Relaxed point defects in CsZnP (P63/mmc)

Each is one defect in a periodic cell, named by the atoms that it adds and removes. Nearby atoms may have rearranged, and its site needn't be the most stable one. Unless it was free, the lattice is the bulk crystal's, which may come from another functional.

One P vacancy (Cs18P17Zn18, charge +3), relaxed in r2SCAN+rVV10:
53
Lattice="0 0 11.5696 12.2267 0 0 6.1133 10.5886 0" pbc="T T T"
Zn 2.663 0.82 2.892
Zn 9.564 0.822 2.889
Zn 6.102 1.132 2.888
P 4.153 2.428 2.887
P 8.063 2.421 2.892
Zn 4.136 4.741 2.89
Zn 8.091 4.733 2.889
Zn 12.234 5.421 2.89
P 6.116 5.895 2.889
P 10.088 5.908 2.885
P 14.375 5.927 2.893
Zn 6.125 8.188 2.887
Zn 10.241 8.244 2.889
Zn 14.234 8.266 2.888
P 8.148 9.305 2.892
P 16.331 9.316 2.885
P 12.23 9.413 2.89
Cs 2.039 3.528 5.841
Cs 10.19 3.53 5.843
Cs 6.115 3.529 5.876
Cs 4.085 7.058 5.875
Cs 8.154 7.051 5.875
Cs 12.234 7.11 5.945
Cs 6.12 10.579 5.852
Cs 10.243 10.556 5.946
Cs 14.223 10.556 5.945
P 2.036 1.183 8.676
P 6.116 1.187 8.676
P 10.196 1.183 8.675
Zn 4.075 2.359 8.673
Zn 8.157 2.361 8.677
Zn 12.229 2.358 8.678
P 4.073 4.706 8.672
P 8.157 4.707 8.677
P 12.229 4.707 8.676
Zn 6.115 5.888 8.678
Zn 10.19 5.883 8.679
Zn 14.268 5.884 8.672
P 6.115 8.245 8.675
P 10.186 8.236 8.675
P 14.271 8.237 8.675
Zn 8.149 9.417 8.673
Zn 12.228 9.417 8.676
Zn 16.308 9.418 8.675
Cs 12.225 7.109 11.406
Cs 10.234 10.554 11.406
Cs 14.214 10.556 11.403
Cs 2.041 3.534 11.509
Cs 6.114 3.528 11.475
Cs 10.191 3.525 11.506
Cs 4.081 7.056 11.475
Cs 8.15 7.053 11.474
Cs 6.119 10.579 11.498

One P vacancy (Cs18P17Zn18, charge +1), relaxed in r2SCAN+rVV10:
53
Lattice="0 0 11.5696 12.2267 0 0 6.1133 10.5886 0" pbc="T T T"
Zn 2.233 1.101 2.885
Zn 9.972 1.07 2.891
Zn 6.119 1.167 2.892
P 4.111 2.39 2.91
P 8.125 2.394 2.869
Zn 4.081 4.741 2.889
Zn 8.152 4.746 2.893
Zn 12.238 4.755 2.888
P 6.115 5.895 2.89
P 10.197 5.882 2.888
P 14.27 5.89 2.895
Zn 6.128 8.226 2.891
Zn 10.208 8.247 2.886
Zn 14.254 8.251 2.891
P 8.148 9.406 2.892
P 12.23 9.42 2.889
P 16.324 9.389 2.884
Cs 12.235 0.016 5.78
Cs 2.037 3.518 5.781
Cs 6.133 3.539 5.803
Cs 10.186 3.527 5.79
Cs 4.083 7.063 5.806
Cs 8.162 7.054 5.811
Cs 12.229 7.054 5.802
Cs 10.213 10.573 5.828
Cs 14.252 10.576 5.834
P 2.039 1.18 8.677
P 6.115 1.182 8.676
P 10.192 1.18 8.675
Zn 4.077 2.36 8.682
Zn 8.153 2.359 8.67
Zn 12.229 2.357 8.68
P 4.075 4.71 8.665
P 8.154 4.709 8.683
P 12.228 4.707 8.676
Zn 6.115 5.886 8.677
Zn 10.193 5.886 8.669
Zn 14.263 5.887 8.682
P 6.115 8.241 8.677
P 10.19 8.238 8.677
P 14.266 8.239 8.677
Zn 8.151 9.416 8.679
Zn 12.227 9.413 8.68
Zn 16.306 9.416 8.677
Cs 6.1 3.538 11.545
Cs 4.071 7.052 11.537
Cs 8.15 7.062 11.54
Cs 12.23 7.052 11.544
Cs 10.205 10.576 11.518
Cs 14.243 10.573 11.513
Cs 12.224 0.019 11.567
Cs 2.047 3.525 11.558
Cs 10.196 3.516 11.563

One Cs vacancy (Cs17P18Zn18, charge -1), relaxed in r2SCAN+rVV10:
53
Lattice="0 0 11.5696 12.2267 0 0 6.1133 10.5886 0" pbc="T T T"
Cs 12.225 7.061 0
Zn 4.074 4.699 2.849
Zn 8.144 4.7 2.845
P 10.182 5.877 2.842
P 14.264 5.877 2.846
Zn 2.007 1.155 2.895
Zn 6.109 1.175 2.86
Zn 10.215 1.156 2.895
P 4.064 2.344 2.887
P 8.156 2.345 2.883
Zn 12.223 4.701 2.885
P 6.109 5.887 2.869
Zn 10.186 8.231 2.884
Zn 14.263 8.231 2.888
Zn 6.112 8.263 2.886
P 12.225 9.412 2.868
P 12.224 2.358 2.979
P 8.156 9.403 2.976
P 16.293 9.403 2.977
Cs 8.116 0.001 5.776
Cs 12.223 -0.001 5.779
Cs 6.112 3.532 5.762
Cs 10.168 3.566 5.781
Cs 14.276 3.564 5.781
Cs 4.058 7.027 5.774
Cs 8.167 7.024 5.776
Cs 12.225 7.056 5.793
Cs 10.22 10.585 5.778
P 2.045 1.184 8.582
P 10.182 1.184 8.579
P 6.111 8.232 8.579
P 6.113 1.178 8.691
Zn 12.226 2.326 8.665
Zn 4.073 2.357 8.686
Zn 8.153 2.357 8.684
P 4.073 4.711 8.71
P 8.151 4.711 8.716
P 12.225 4.702 8.687
Zn 6.113 5.89 8.687
Zn 10.189 5.888 8.703
Zn 14.262 5.887 8.697
P 10.181 8.243 8.677
P 14.271 8.242 8.672
Zn 8.123 9.432 8.657
Zn 12.227 9.414 8.686
Zn 16.328 9.433 8.659
Cs 8.302 0.002 11.565
Cs 1.953 3.384 11.561
Cs 10.266 3.385 11.565
Cs 6.11 3.526 11.558
Cs 8.068 7.204 11.564
Cs 16.381 7.202 11.564
Cs 10.035 10.587 11.561

One Zn vacancy (Cs18P18Zn17, charge -2), relaxed in r2SCAN+rVV10:
53
Lattice="0 0 11.5696 12.2267 0 0 6.1133 10.5886 0" pbc="T T T"
Zn 2.028 1.179 2.891
Zn 6.113 1.178 2.891
Zn 10.199 1.178 2.892
P 4.069 2.35 2.892
P 8.158 2.351 2.89
P 12.227 2.35 2.891
Zn 4.059 4.692 2.891
Zn 8.167 4.693 2.892
Zn 12.228 4.689 2.892
P 6.113 5.874 2.892
P 10.193 5.875 2.889
P 14.261 5.875 2.894
Zn 6.113 8.239 2.892
Zn 10.184 8.229 2.887
Zn 14.269 8.229 2.895
P 8.147 9.412 2.892
P 12.227 9.411 2.891
P 16.307 9.412 2.891
Cs 6.119 3.513 5.823
Cs 8.162 7.056 5.817
Cs 12.223 7.08 5.801
Cs 16.293 7.059 5.819
Cs 10.194 10.585 5.803
Cs 14.265 10.584 5.805
Cs 12.236 0.103 5.981
Cs 10.316 3.468 6.016
Cs 14.145 3.463 6.023
P 2.055 1.161 8.679
P 6.119 1.186 8.675
P 10.189 1.174 8.673
Zn 4.064 2.291 8.678
Zn 8.173 2.293 8.674
P 4.066 4.709 8.677
P 8.166 4.71 8.675
P 12.228 4.779 8.673
Zn 6.115 5.884 8.674
Zn 10.245 5.938 8.68
Zn 14.214 5.938 8.675
P 6.115 8.245 8.676
P 10.189 8.257 8.676
P 14.276 8.26 8.678
Zn 12.232 9.425 8.673
Zn 8.196 9.453 8.675
Zn 16.264 9.465 8.681
Cs 10.304 3.471 11.339
Cs 14.128 3.457 11.317
Cs 12.224 0.1 11.372
Cs 8.156 0.002 11.549
Cs 6.107 3.513 11.53
Cs 8.164 7.058 11.535
Cs 16.293 7.055 11.533
Cs 10.197 10.58 11.548
Cs 12.235 7.077 11.55

One interstitial Zn atom (Cs18P18Zn19, charge +2), loosely relaxed in r2SCAN+rVV10:
55
Lattice="0 0 11.5696 12.2267 0 0 6.1133 10.5886 0" pbc="T T T"
Zn 0.001 0 2.711
Zn 6.116 1.169 2.9
Zn 10.045 1.245 2.916
Zn 2.185 1.251 2.918
P 12.228 2.345 2.927
P 4.136 2.385 2.898
P 8.097 2.384 2.886
Zn 4.073 4.71 2.893
Zn 8.154 4.71 2.892
Zn 12.227 4.796 2.862
P 6.113 5.829 2.882
P 10.175 5.869 2.858
P 14.28 5.868 2.862
Zn 6.118 8.085 2.913
Zn 10.283 8.177 2.856
Zn 14.168 8.176 2.857
P 8.16 9.411 2.914
P 12.226 9.432 2.872
P 16.294 9.406 2.911
Cs 8.12 0.001 5.814
Cs 6.119 3.535 5.824
Cs 10.176 3.562 5.813
Cs 14.28 3.561 5.819
Cs 4.061 7.033 5.812
Cs 8.173 7.031 5.814
Cs 12.229 7.053 5.83
Cs 10.223 10.587 5.82
Cs 6.126 10.586 6.019
P 2.058 1.194 8.644
P 10.175 1.195 8.626
Zn 12.23 2.391 8.637
P 6.116 8.225 8.633
Zn 8.184 9.405 8.638
Zn 16.275 9.405 8.639
P 6.113 1.176 8.678
Zn 4.09 2.368 8.676
Zn 8.139 2.365 8.672
P 4.074 4.715 8.676
P 8.156 4.712 8.682
P 12.228 4.717 8.668
Zn 6.115 5.877 8.677
Zn 10.187 5.886 8.679
Zn 14.269 5.887 8.673
P 10.197 8.238 8.666
P 14.262 8.238 8.666
Zn 12.229 9.421 8.677
Cs 18.322 10.58 11.161
Cs 4.063 0.007 11.52
Cs 8.16 0.006 11.514
Cs 2.039 3.512 11.523
Cs 6.111 3.531 11.516
Cs 10.189 3.514 11.519
Cs 4.085 7.067 11.515
Cs 8.142 7.066 11.517
Cs 12.226 7.059 11.466

P in place of one Zn atom (Cs18P19Zn17, charge +1), loosely relaxed in r2SCAN+rVV10:
54
Lattice="0 0 11.5696 12.2267 0 0 6.1133 10.5886 0" pbc="T T T"
Cs 8.177 0.005 0.029
Cs 6.113 3.524 0.047
Cs 10.189 3.534 0.048
Cs 14.261 3.535 0.043
Cs 12.223 7.045 0.019
Cs 4.082 7.058 0.042
Cs 8.142 7.057 0.038
Cs 10.165 10.587 0.021
Cs 6.111 10.58 0.051
P 12.226 9.409 2.846
Zn 2.036 1.173 2.892
Zn 6.111 1.175 2.899
Zn 10.188 1.173 2.881
P 4.073 2.349 2.894
P 8.15 2.349 2.897
P 12.225 2.347 2.893
Zn 4.073 4.7 2.878
Zn 8.151 4.7 2.881
Zn 12.226 4.699 2.887
P 6.112 5.878 2.889
P 10.189 5.878 2.888
P 14.262 5.878 2.893
Zn 6.111 8.232 2.886
Zn 10.184 8.228 2.882
Zn 14.265 8.229 2.896
P 8.15 9.408 2.89
P 16.301 9.409 2.891
Cs 12.218 7.093 5.727
Cs 10.213 10.566 5.721
Cs 14.239 10.569 5.727
Cs 12.235 0.029 5.753
Cs 6.111 3.538 5.761
Cs 10.222 3.529 5.762
Cs 14.233 3.522 5.764
Cs 4.078 7.054 5.757
Cs 8.137 7.054 5.754
P 1.968 1.226 8.539
P 10.27 1.233 8.526
P 12.229 4.639 8.592
P 6.112 1.163 8.672
Zn 4.089 2.398 8.688
Zn 8.139 2.397 8.683
P 4.102 4.715 8.707
P 8.134 4.712 8.702
Zn 6.118 5.898 8.673
Zn 10.141 5.873 8.679
Zn 14.32 5.873 8.68
P 6.114 8.236 8.683
P 10.2 8.24 8.661
P 14.258 8.238 8.671
Zn 8.121 9.398 8.666
Zn 12.229 9.41 8.667
Zn 16.337 9.4 8.675
P 12.224 2.355 9.099

Zn in place of one Cs atom (Cs17P18Zn19, charge +1), loosely relaxed in r2SCAN+rVV10:
54
Lattice="0 0 11.5696 12.2267 0 0 6.1133 10.5886 0" pbc="T T T"
Zn 6.119 10.584 2.188
Zn 6.115 1.163 2.837
Zn 4.071 4.708 2.817
Zn 8.158 4.705 2.822
Zn 12.226 4.754 2.788
P 10.181 5.863 2.797
P 14.272 5.861 2.797
Zn 10.265 8.182 2.789
Zn 14.19 8.178 2.786
P 12.229 9.423 2.819
Zn 2.163 1.231 2.919
Zn 10.065 1.226 2.913
P 12.229 2.301 2.898
P 4.126 2.376 2.878
P 8.106 2.373 2.87
P 6.115 5.835 2.856
Zn 6.113 8.104 2.895
P 8.131 9.419 2.877
P 16.319 9.418 2.87
Cs 6.12 3.535 5.776
Cs 10.195 3.568 5.784
Cs 14.258 3.575 5.788
Cs 8.191 7.044 5.786
Cs 16.268 7.045 5.787
Cs 12.235 7.053 5.795
Cs 10.223 10.564 5.788
Cs 14.235 10.57 5.786
Cs 6.121 10.584 5.882
P 2.048 1.19 8.55
P 6.117 8.235 8.549
P 6.116 1.184 8.646
P 10.184 1.189 8.555
Zn 12.228 2.329 8.646
Zn 4.077 2.361 8.627
Zn 8.153 2.365 8.596
Zn 6.116 5.891 8.604
P 14.277 8.25 8.646
P 10.182 8.251 8.644
Zn 8.125 9.436 8.631
P 4.077 4.715 8.656
P 8.158 4.718 8.662
P 12.231 4.704 8.664
Zn 10.195 5.894 8.692
Zn 14.268 5.892 8.666
Zn 12.23 9.42 8.672
Zn 16.335 9.438 8.661
Cs 12.223 7.058 11.432
Cs 3.961 0.015 11.456
Cs 8.258 0.011 11.459
Cs 1.986 3.413 11.461
Cs 10.239 3.414 11.464
Cs 6.105 3.536 11.484
Cs 4.147 7.163 11.463
Cs 8.082 7.158 11.462
